Relaxed surfaces of FeRh2AlO6 (R3)

Miller indices refer to the conventional cell with roughly a = 5.0 Å, c = 13.6 Å. A slab's termination, or an adsorbate's site, needn't be the most stable one. Unless it was free, the lattice is the bulk crystal's, which may come from another functional.

A (0001) slab (6 Al, 6 Fe, 36 O and 12 Rh atoms), relaxed in r2SCAN+U with the first 20 atoms held:
60
Lattice="5.0666 0 0 0 8.7756 0 0 0 27.2522" pbc="T T F"
Al 0 2.925 11.675
Al 2.533 7.313 11.675
O 0.716 1.414 12.492
O 3.4 3.061 12.492
O 0.951 4.301 12.492
O 3.249 5.801 12.492
O 0.866 7.449 12.492
O 3.484 8.689 12.492
Rh 2.533 1.463 13.479
Rh 0 5.85 13.479
Rh 0 0 13.79
Rh 2.533 4.388 13.79
O 1.753 0.188 14.837
O 4.027 1.424 14.837
O 1.819 2.776 14.837
O 4.286 4.576 14.837
O 1.494 5.812 14.837
O 4.353 7.164 14.837
Fe 0 2.925 15.577
Fe 2.533 7.313 15.577
Al 0 0 7.91
Al 2.534 4.388 7.91
O 3.354 0.068 7.955
O 0.916 1.449 7.955
O 3.331 2.87 7.955
O 0.821 4.456 7.955
O 3.449 5.837 7.955
O 0.798 7.258 7.955
Rh 0 2.925 8.996
Rh 2.533 7.313 8.996
Rh 2.534 1.462 9.175
Rh 0 5.85 9.175
O 4.276 1.61 10.307
O 1.534 2.897 10.307
O 4.324 4.268 10.307
O 1.742 5.998 10.307
O 4.068 7.285 10.307
O 1.79 8.655 10.307
Fe 0 0 11.12
Fe 2.534 4.388 11.12
Al 2.533 1.463 16.161
Al 5.066 5.851 16.161
O 0.886 1.55 17.001
O 3.432 2.845 17
O 0.746 4.382 17.003
O 3.42 5.938 17.001
O 0.899 7.233 17
O 3.279 8.77 17.003
Rh 2.533 4.387 18.1
Rh 0 8.775 18.1
Rh 5.066 2.924 18.237
Rh 2.532 7.312 18.237
O 4.363 1.416 19.301
O 1.657 3.069 19.301
O 4.112 4.287 19.301
O 1.83 5.804 19.301
O 4.19 7.457 19.301
O 1.579 8.675 19.301
Fe 2.533 1.462 19.467
Fe 0 5.849 19.467

A (10-17) slab (6 Al, 6 Fe, 36 O and 12 Rh atoms, net moment 4 μB), relaxed in r2SCAN+U with the first 24 atoms held:
60
Lattice="5.0666 0 0 2.5333 11.1856 0 0 0 25.9317" pbc="T T F"
Al 2.533 5.675 11.17
Fe 5.067 7.257 11.207
O 4.286 9.065 11.195
O 3.249 3.962 11.309
O 6.561 10.197 11.693
Rh 2.533 2.145 11.928
O 5.933 5.47 11.972
O 1.819 0.248 12.237
Rh 5.067 3.609 12.232
O 3.484 6.605 12.472
Al 5.067 9.691 12.938
Fe 5.067 0.087 12.974
O 4.286 1.896 12.962
O 5.783 7.978 13.076
O 1.494 3.027 13.46
Rh 5.067 6.162 13.695
O 3.4 9.486 13.74
O 4.353 4.264 14.004
Rh 2.533 7.626 14
O 6.018 10.621 14.239
Al 5.067 2.521 14.705
Fe 2.533 4.103 14.742
O 1.753 5.912 14.729
O 0.716 0.809 14.843
O 3.481 5.538 7.334
O 5.847 6.95 7.705
Rh 5.049 5.083 8.221
Al 5.098 8.384 8.302
O 3.376 8.475 8.394
O 4.48 3.039 8.604
Rh 2.573 6.61 8.66
O 5.943 9.755 8.933
O 1.772 4.914 9.387
O 0.724 0.031 9.524
Fe 2.816 3.334 9.474
Al 5.03 1.622 9.633
O 4.033 6.168 9.987
Rh 2.513 9.349 10.043
O 3.327 1.431 10.172
O 1.758 7.436 10.392
Rh 5.029 10.769 10.471
O 1.004 2.604 10.695
O 4.032 7.089 15.215
Rh 2.571 10.193 15.452
O 3.466 2.306 15.571
O 1.894 8.29 15.836
Rh 2.558 0.437 15.897
O 0.947 3.509 15.937
Al 2.251 6.486 16.382
Fe 5.094 8.178 16.396
O 4.274 9.854 16.448
O 3.239 5.079 16.759
O 6.688 11.107 16.955
Rh 2.493 3.216 17.248
O 5.822 6.621 17.338
O 1.8 1.357 17.508
Fe 5.013 1.435 17.626
Rh 5.07 4.708 17.781
O 4.185 2.949 18.276
O 1.529 4.125 18.635

A (01-12) slab (6 Al, 6 Fe, 36 O and 12 Rh atoms), relaxed in r2SCAN+U with the first 20 atoms held:
60
Lattice="5.3716 0 0 0 10.1332 0 0 0 24.0057" pbc="T T F"
O 1.187 1.817 10.85
O 1.187 6.884 10.85
O 3.896 0.714 10.985
O 3.896 5.78 10.985
Rh 2.042 0 11.347
Fe 4.598 2.533 11.262
Rh 2.042 5.067 11.347
Fe 4.598 7.6 11.262
O 3.16 3.572 12.118
O 0.37 4.116 12.108
O 3.16 8.639 12.118
O 0.37 9.182 12.108
Rh 1.506 2.533 12.743
Rh 1.506 7.6 12.743
Al 4.307 0 12.818
Al 4.307 5.067 12.818
O 5.066 1.667 13.149
O 5.066 6.734 13.149
O 2.486 0.78 13.156
O 2.486 5.847 13.156
O 3.499 4.332 7.226
O 3.499 9.399 7.226
O 0.871 3.252 7.337
O 0.871 8.318 7.337
Rh 4.399 2.573 7.661
Fe 1.649 4.903 7.681
Rh 4.399 7.64 7.661
Fe 1.649 9.969 7.681
O 0.178 1.011 8.368
O 2.748 1.551 8.377
O 0.178 6.077 8.368
O 2.748 6.618 8.377
Rh 3.887 5.058 9.046
Rh 3.887 10.124 9.046
Al 1.307 2.476 9.08
Al 1.307 7.542 9.08
O 4.848 3.277 9.434
O 4.848 8.344 9.434
O 2.089 4.155 9.508
O 2.089 9.221 9.508
O 1.494 3.305 14.6
O 4.204 4.376 14.576
O 1.494 8.371 14.6
O 4.205 9.442 14.576
Fe 2.231 0.065 15.014
Fe 2.23 5.132 15.014
Rh 5.037 2.55 15.061
Rh 5.037 7.617 15.061
O 0.823 1.104 15.887
O 3.362 1.608 15.865
O 0.822 6.17 15.887
O 3.362 6.674 15.865
Al 1.92 2.693 16.306
Al 1.92 7.759 16.306
Rh 4.536 5.031 16.429
Rh 4.537 10.097 16.429
O 0.194 3.336 16.818
O 2.757 4.192 16.761
O 0.195 8.403 16.818
O 2.757 9.259 16.761
